Relaxed structures: P6/mmm ScB2(10-11) on Cmmm Ta5B6(010)

3 cells of ScB2(10-11) on 4 of Ta5B6(010), with [01-1-1] along [100]; the film is strained by +2.6% and −4.5% in the plane and +0.3% along its normal. The learned potential PET-MAD placed the film on the substrate, for up to three pairs of terminations. DFT then relaxed up to 6 Å on each side of the interface, with the rest of the substrate held and the rest of the film rigid, and the same atoms of each slab alone.

The interface (84 B, 18 Sc and 40 Ta atoms), relaxed in r2SCAN+rVV10:
142
Lattice="6.28 0 0 0 6.5629 0 0 0 48" pbc="T T F"
B 0.003 1.637 7.058
B 3.143 1.637 7.058
B 0.003 4.918 7.058
B 3.143 4.918 7.058
Ta 1.573 3.278 7.436
Ta 4.713 3.278 7.436
Ta 1.573 6.559 7.436
Ta 4.713 6.559 7.436
Ta 0.001 1.637 9.337
Ta 3.141 1.637 9.337
Ta 0.001 4.919 9.337
Ta 3.141 4.919 9.337
B 1.57 3.278 10.016
B 4.71 3.278 10.016
B 1.57 6.56 10.016
B 4.71 6.56 10.016
B 0 3.279 11.097
B 3.14 3.279 11.097
B 0 6.56 11.097
B 3.14 6.56 11.097
Ta 1.57 1.639 11.815
Ta 4.71 1.639 11.815
Ta 1.57 4.92 11.815
Ta 4.71 4.92 11.815
Ta 0 0 13.618
Ta 3.14 0 13.618
Ta 0 3.281 13.618
Ta 3.14 3.281 13.618
B 1.57 1.641 14.337
B 4.71 1.641 14.337
B 1.57 4.922 14.337
B 4.71 4.922 14.337
B 0 1.641 15.31
B 3.14 1.641 15.31
B 0 4.922 15.31
B 3.14 4.922 15.31
Ta 1.57 0 16.205
Ta 4.71 0 16.205
Ta 1.57 3.281 16.205
Ta 4.71 3.281 16.205
B 0 1.641 17.1
B 3.14 1.641 17.1
B 0 4.922 17.1
B 3.14 4.922 17.1
B 1.57 1.641 18.073
B 4.71 1.641 18.073
B 1.57 4.922 18.073
B 4.71 4.922 18.073
Ta 0 0 18.792
Ta 3.14 0 18.792
Ta 0 3.281 18.792
Ta 3.14 3.281 18.792
Ta 1.57 1.641 20.596
Ta 4.71 1.641 20.596
Ta 1.57 4.922 20.596
Ta 4.71 4.922 20.596
B 0 0 21.326
B 3.14 0 21.326
B 0 3.281 21.326
B 3.14 3.281 21.326
B 1.57 0 22.385
B 4.71 0 22.385
B 1.57 3.281 22.385
B 4.71 3.281 22.385
Ta 0 1.641 23.114
Ta 3.14 1.641 23.114
Ta 0 4.922 23.114
Ta 3.14 4.922 23.114
Ta 1.574 0 24.947
Ta 4.709 0.007 24.918
Ta 1.568 3.277 24.923
Ta 4.708 3.279 24.9
B 0.014 1.621 25.644
B 3.131 4.922 25.641
B 6.277 4.932 25.623
B 3.138 1.65 25.694
B 4.732 1.634 26.585
B 1.56 4.909 26.641
B 4.689 4.941 26.594
B 1.564 1.651 26.716
Ta 6.233 3.302 27.385
Ta 3.138 3.291 27.507
Ta 3.171 0.026 27.559
Ta 6.273 6.521 27.591
B 4.829 1.705 28.268
B 4.654 4.949 28.29
B 1.501 4.789 28.378
B 1.562 1.62 28.581
B 6.172 1.523 29.499
B 2.082 3.806 29.714
B 4.176 5.846 29.697
Sc 5.896 4.194 30.116
Sc 3.669 1.903 30.161
Sc 1.701 6.334 30.155
B 1.312 2.298 30.336
B 5.574 0.078 30.449
B 3.474 4.413 30.521
B 2.117 1.438 31.894
B 4.249 3.613 31.871
B 0.064 5.833 31.885
Sc 5.986 1.797 32.188
Sc 1.802 3.948 32.207
Sc 3.929 6.168 32.193
B 3.57 2.137 32.606
B 5.675 4.327 32.597
B 1.487 6.513 32.615
B 4.356 1.328 34.026
B 0.174 3.515 34.026
B 2.262 5.712 34.029
Sc 1.93 1.686 34.376
Sc 4.027 3.87 34.373
Sc 6.117 6.05 34.379
B 5.795 2.025 34.737
B 1.608 4.212 34.737
B 3.701 6.4 34.737
B 0.298 1.205 36.181
B 2.391 3.393 36.181
B 4.485 5.58 36.181
Sc 4.148 1.568 36.533
Sc 6.242 3.755 36.533
Sc 2.055 5.943 36.533
B 1.729 1.906 36.886
B 3.822 4.094 36.886
B 5.915 6.281 36.886
B 2.498 1.109 38.348
B 4.591 3.297 38.348
B 0.405 5.484 38.348
Sc 0.071 1.459 38.639
Sc 2.165 3.647 38.639
Sc 4.258 5.834 38.639
B 3.915 1.825 39.055
B 6.009 4.012 39.055
B 1.822 6.2 39.055
B 4.734 0.963 40.522
B 0.548 3.15 40.522
B 2.641 5.338 40.522
Sc 2.308 1.347 40.903
Sc 4.402 3.534 40.903
Sc 0.215 5.722 40.903
B 6.188 1.649 40.996
B 2.002 3.836 40.996
B 4.095 6.024 40.996

The strained slab of P6/mmm ScB2(10-11) alone (36 B and 18 Sc atoms), relaxed in r2SCAN+rVV10:
54
Lattice="6.28 0 0 0 6.5629 0 0 0 25.6" pbc="T T F"
B 6.131 1.634 7.266
Sc 3.729 1.943 7.346
B 1.944 3.821 7.266
Sc 5.822 4.13 7.346
B 4.038 6.009 7.266
Sc 1.635 6.318 7.346
B 3.399 4.506 7.75
B 5.493 0.131 7.75
B 1.306 2.318 7.75
B 2.138 1.445 9.198
B 4.232 3.633 9.198
B 0.044 5.821 9.197
Sc 5.97 1.828 9.599
Sc 1.783 4.016 9.599
Sc 3.877 6.203 9.599
B 3.553 2.165 9.908
B 5.646 4.353 9.908
B 1.459 6.54 9.908
B 4.331 1.357 11.365
B 0.144 3.545 11.365
B 2.238 5.732 11.365
Sc 1.903 1.707 11.703
Sc 3.996 3.895 11.703
Sc 6.089 6.083 11.703
B 5.76 2.061 12.08
B 1.573 4.249 12.08
B 3.666 6.436 12.08
B 0.263 1.241 13.523
B 2.356 3.429 13.523
B 4.449 5.617 13.523
Sc 4.113 1.604 13.876
Sc 6.207 3.792 13.876
Sc 2.02 5.979 13.876
B 1.693 1.943 14.229
B 3.787 4.13 14.229
B 5.88 6.318 14.229
B 2.463 1.146 15.691
B 4.556 3.333 15.691
B 0.369 5.521 15.691
Sc 0.036 1.495 15.982
Sc 2.13 3.683 15.982
Sc 4.223 5.871 15.982
B 3.88 1.861 16.397
B 5.973 4.049 16.397
B 1.787 6.236 16.397
B 4.699 0.999 17.865
B 0.513 3.187 17.865
B 2.606 5.374 17.865
Sc 2.273 1.383 18.245
Sc 4.367 3.571 18.245
Sc 0.18 5.758 18.245
B 6.153 1.685 18.338
B 1.966 3.873 18.338
B 4.06 6.061 18.338

The interface (84 B, 18 Sc and 40 Ta atoms), relaxed in r2SCAN+rVV10:
142
Lattice="6.28 0 0 0 6.5629 0 0 0 48" pbc="T T F"
B 0.005 3.28 7.093
B 3.145 3.28 7.093
B 0.005 6.561 7.093
B 3.145 6.561 7.093
Ta 1.575 1.639 7.472
Ta 4.715 1.639 7.472
Ta 1.575 4.921 7.472
Ta 4.715 4.921 7.472
Ta 0.002 3.281 9.37
Ta 3.142 3.281 9.37
Ta 0.002 6.562 9.37
Ta 3.142 6.562 9.37
B 1.571 1.64 10.028
B 4.711 1.64 10.028
B 1.571 4.921 10.028
B 4.711 4.921 10.028
B 0 1.64 11.038
B 3.14 1.64 11.038
B 0 4.921 11.038
B 3.14 4.921 11.038
Ta 1.57 0 11.917
Ta 4.71 0 11.917
Ta 1.57 3.281 11.917
Ta 4.71 3.281 11.917
B 0 1.641 12.812
B 3.14 1.641 12.812
B 0 4.922 12.812
B 3.14 4.922 12.812
B 1.57 1.641 13.785
B 4.71 1.641 13.785
B 1.57 4.922 13.785
B 4.71 4.922 13.785
Ta 0 0 14.503
Ta 3.14 0 14.503
Ta 0 3.281 14.503
Ta 3.14 3.281 14.503
Ta 1.57 1.641 16.308
Ta 4.71 1.641 16.308
Ta 1.57 4.922 16.308
Ta 4.71 4.922 16.308
B 0 0 17.038
B 3.14 0 17.038
B 0 3.281 17.038
B 3.14 3.281 17.038
B 1.57 0 18.097
B 4.71 0 18.097
B 1.57 3.281 18.097
B 4.71 3.281 18.097
Ta 0 1.641 18.826
Ta 3.14 1.641 18.826
Ta 0 4.922 18.826
Ta 3.14 4.922 18.826
Ta 1.57 0 20.631
Ta 4.71 0 20.631
Ta 1.57 3.281 20.631
Ta 4.71 3.281 20.631
B 0 1.641 21.349
B 3.14 1.641 21.349
B 0 4.922 21.349
B 3.14 4.922 21.349
B 1.57 1.641 22.322
B 4.71 1.641 22.322
B 1.57 4.922 22.322
B 4.71 4.922 22.322
Ta 3.137 0.007 23.22
Ta 0.004 3.288 23.2
Ta 3.133 3.277 23.21
Ta 0.004 6.562 23.206
B 1.566 1.64 24.128
B 4.712 1.623 24.099
B 1.569 4.932 24.124
B 4.712 4.944 24.103
B 0.001 1.639 25.084
B 3.133 1.639 25.1
B 0.004 4.936 25.105
B 3.141 4.929 25.099
Ta 4.725 3.277 25.716
Ta 1.56 0.009 25.843
Ta 4.713 0.013 25.825
Ta 1.569 3.288 25.834
Ta 3.18 1.688 27.606
Ta 6.235 4.868 27.601
Ta 3.129 4.954 27.6
Ta 6.267 1.647 27.926
B 4.667 3.325 27.886
B 4.691 6.557 28.314
B 1.613 3.293 28.437
B 1.594 6.52 28.362
B 4.496 1.172 29.65
B 0.328 3.389 29.654
B 2.346 5.642 29.772
Sc 4.156 3.732 30.055
Sc 2.018 1.568 30.184
Sc 6.251 6.043 30.175
B 5.913 1.922 30.403
B 1.748 4.087 30.391
B 3.845 6.255 30.398
B 0.413 1.112 31.897
B 2.52 3.288 31.867
B 4.613 5.457 31.854
Sc 4.285 1.449 32.199
Sc 0.081 3.629 32.193
Sc 2.187 5.811 32.194
B 1.857 1.801 32.607
B 3.952 3.979 32.576
B 6.039 6.17 32.603
B 2.633 0.992 34.022
B 4.733 3.172 34.01
B 0.539 5.366 34.02
Sc 0.203 1.345 34.37
Sc 2.303 3.532 34.362
Sc 4.391 5.712 34.363
B 4.069 1.687 34.73
B 6.162 3.874 34.73
B 1.975 6.062 34.73
B 4.852 0.867 36.173
B 0.665 3.055 36.173
B 2.758 5.243 36.173
Sc 2.422 1.23 36.526
Sc 4.515 3.418 36.526
Sc 0.329 5.605 36.526
B 0.002 1.569 36.879
B 2.096 3.756 36.879
B 4.189 5.944 36.879
B 0.772 0.771 38.341
B 2.865 2.959 38.341
B 4.958 5.147 38.341
Sc 4.625 1.121 38.632
Sc 0.438 3.309 38.632
Sc 2.532 5.497 38.632
B 2.189 1.487 39.047
B 4.282 3.675 39.047
B 0.096 5.862 39.047
B 3.008 0.625 40.515
B 5.101 2.813 40.515
B 0.915 5 40.515
Sc 0.582 1.009 40.895
Sc 2.675 3.197 40.895
Sc 4.769 5.384 40.895
B 4.462 1.311 40.989
B 0.275 3.499 40.989
B 2.368 5.686 40.989

The interface (84 B, 18 Sc and 40 Ta atoms), relaxed in r2SCAN+rVV10:
142
Lattice="6.28 0 0 0 6.5629 0 0 0 48" pbc="T T F"
B 1.571 1.64 6.928
B 4.712 1.64 6.928
B 1.571 4.921 6.928
B 4.712 4.921 6.928
Ta 3.139 3.278 7.669
Ta 6.279 3.278 7.669
Ta 3.139 6.559 7.669
Ta 6.279 6.559 7.669
B 1.568 1.637 8.643
B 4.708 1.637 8.643
B 1.568 4.919 8.643
B 4.708 4.919 8.643
B 3.137 1.639 9.598
B 6.277 1.639 9.598
B 3.137 4.921 9.598
B 6.277 4.921 9.598
Ta 1.569 3.28 10.322
Ta 4.709 3.28 10.322
Ta 1.569 6.561 10.322
Ta 4.709 6.561 10.322
Ta 0 1.641 12.134
Ta 3.14 1.641 12.134
Ta 0 4.922 12.134
Ta 3.14 4.922 12.134
B 1.57 0 12.863
B 4.71 0 12.863
B 1.57 3.281 12.863
B 4.71 3.281 12.863
B 0 0 13.922
B 3.14 0 13.922
B 0 3.281 13.922
B 3.14 3.281 13.922
Ta 1.57 1.641 14.652
Ta 4.71 1.641 14.652
Ta 1.57 4.922 14.652
Ta 4.71 4.922 14.652
Ta 0 0 16.457
Ta 3.14 0 16.457
Ta 0 3.281 16.457
Ta 3.14 3.281 16.457
B 1.57 1.641 17.175
B 4.71 1.641 17.175
B 1.57 4.922 17.175
B 4.71 4.922 17.175
B 0 1.641 18.148
B 3.14 1.641 18.148
B 0 4.922 18.148
B 3.14 4.922 18.148
Ta 1.57 0 19.043
Ta 4.71 0 19.043
Ta 1.57 3.281 19.043
Ta 4.71 3.281 19.043
B 0 1.641 19.939
B 3.14 1.641 19.939
B 0 4.922 19.939
B 3.14 4.922 19.939
B 1.57 1.641 20.911
B 4.71 1.641 20.911
B 1.57 4.922 20.911
B 4.71 4.922 20.911
Ta 0 0 21.63
Ta 3.14 0 21.63
Ta 0 3.281 21.63
Ta 3.14 3.281 21.63
Ta 1.566 1.649 23.447
Ta 4.714 1.646 23.434
Ta 1.563 4.92 23.437
Ta 4.715 4.929 23.431
B 0.001 0.007 24.189
B 3.142 0.024 24.163
B 3.142 3.267 24.152
B 6.274 3.286 24.192
B 1.569 0.009 25.246
B 4.715 0.016 25.246
B 1.564 3.28 25.245
B 4.714 3.281 25.222
Ta 3.158 4.919 25.871
Ta 3.142 1.653 25.98
Ta 6.269 1.651 26
Ta 6.279 4.931 25.994
Ta 1.563 0.04 27.747
Ta 1.605 3.332 27.758
Ta 4.665 6.508 27.757
B 3.096 4.968 28.045
Ta 4.695 3.288 28.085
B 0.024 1.6 28.519
B 3.111 1.633 28.484
B 0.047 4.938 28.603
B 2.925 2.818 29.802
B 5.033 5.027 29.813
B 0.764 0.719 29.929
Sc 2.576 5.371 30.214
Sc 4.678 1.118 30.332
Sc 0.445 3.205 30.345
B 2.272 1.327 30.538
B 4.34 3.56 30.562
B 0.17 5.726 30.556
B 3.038 0.533 32.01
B 0.943 4.926 32.025
B 5.116 2.751 32.055
Sc 0.614 0.888 32.351
Sc 2.708 3.088 32.357
Sc 4.784 5.267 32.352
B 2.376 5.619 32.733
B 4.463 1.245 32.76
B 0.28 3.44 32.766
B 5.243 0.442 34.177
B 1.057 2.631 34.179
B 3.156 4.811 34.169
Sc 2.814 0.788 34.52
Sc 4.907 2.984 34.528
Sc 0.728 5.17 34.521
B 0.399 1.139 34.888
B 2.492 3.326 34.888
B 4.585 5.514 34.888
B 1.182 0.319 36.332
B 3.275 2.507 36.332
B 5.368 4.694 36.332
Sc 5.032 0.682 36.684
Sc 0.846 2.87 36.684
Sc 2.939 5.057 36.684
B 2.612 1.02 37.037
B 4.706 3.208 37.037
B 0.519 5.396 37.037
B 3.382 0.223 38.499
B 5.475 2.411 38.499
B 1.288 4.599 38.499
Sc 0.955 0.573 38.79
Sc 3.049 2.761 38.79
Sc 5.142 4.948 38.79
B 4.799 0.939 39.205
B 0.612 3.127 39.205
B 2.706 5.314 39.205
B 5.618 0.077 40.673
B 1.432 2.264 40.673
B 3.525 4.452 40.673
Sc 3.192 0.461 41.054
B 0.792 0.763 41.147
Sc 5.285 2.649 41.054
B 2.885 2.951 41.147
Sc 1.099 4.836 41.054
B 4.979 5.138 41.147
